Relaxed surfaces of BaRhCd (Pnma)

Miller indices refer to the conventional cell with roughly a = 7.8 Å, b = 4.6 Å, c = 9.0 Å. A slab's termination, or an adsorbate's site, needn't be the most stable one. Unless it was free, the lattice is the bulk crystal's, which may come from another functional.

A (101) slab (8 Ba, 8 Cd and 8 Rh atoms), relaxed in r2SCAN:
24
Lattice="4.4494 0 0 0 11.7094 0 0 0 25.6989" pbc="T T F"
Ba 3.337 2.593 7.818
Ba 1.112 9.004 8.085
Rh 1.112 0.279 8.256
Cd 3.337 6.048 8.862
Rh 1.112 4.437 9.42
Cd 3.337 11.274 9.616
Rh 3.337 8.471 10.222
Cd 1.112 1.81 10.464
Cd 1.112 6.869 10.925
Ba 3.337 4.267 11.701
Ba 1.112 10.418 12.034
Rh 3.337 0.898 12.126
Rh 1.112 5.644 13.573
Ba 3.337 7.833 13.665
Ba 1.112 2.276 13.998
Cd 3.337 11.383 14.774
Cd 3.337 4.732 15.235
Rh 1.112 9.78 15.477
Cd 1.112 6.978 16.083
Rh 3.337 2.106 16.279
Cd 1.112 0.494 16.837
Rh 3.337 6.263 17.443
Ba 3.337 9.248 17.614
Ba 1.112 3.949 17.881

A (210) slab (16 Ba, 16 Cd and 16 Rh atoms), relaxed in r2SCAN:
48
Lattice="8.7524 0 0 0 11.8192 0 0 0 26.4091" pbc="T T F"
Ba 7.152 3.146 8.021
Ba 5.976 9.056 8.021
Rh 5.631 0.713 8.495
Rh 7.498 6.623 8.495
Cd 4.915 5.859 8.89
Cd 8.213 11.769 8.89
Cd 3.76 2.633 8.963
Cd 0.616 8.543 8.963
Ba 1.476 5.244 9.237
Ba 2.9 11.154 9.237
Rh 1.114 2.016 9.715
Rh 3.262 7.926 9.715
Rh 5.472 3.905 10.721
Rh 7.656 9.815 10.721
Ba 5.917 0.696 11.293
Ba 7.211 6.605 11.293
Cd 8.215 3.226 11.588
Cd 4.914 9.136 11.588
Cd 0.549 0.113 11.747
Cd 3.827 6.023 11.747
Ba 2.81 2.653 12.315
Ba 1.567 8.563 12.315
Rh 1.141 5.254 12.638
Rh 3.235 11.164 12.638
Rh 7.611 1.445 13.771
Rh 5.517 7.355 13.771
Ba 5.943 4.047 14.094
Ba 7.186 9.956 14.094
Cd 4.925 0.677 14.662
Cd 8.204 6.587 14.662
Cd 0.538 3.474 14.821
Cd 3.839 9.383 14.821
Ba 1.541 0.095 15.116
Ba 2.835 6.004 15.116
Rh 3.28 2.795 15.688
Rh 1.096 8.704 15.688
Rh 7.638 4.684 16.694
Rh 5.49 10.593 16.694
Ba 7.277 1.456 17.172
Ba 5.852 7.365 17.172
Cd 4.992 4.067 17.446
Cd 8.136 9.976 17.446
Cd 3.837 0.841 17.519
Cd 0.539 6.75 17.519
Rh 1.254 0.077 17.914
Rh 3.122 5.987 17.914
Ba 1.6 3.554 18.388
Ba 2.776 9.463 18.388
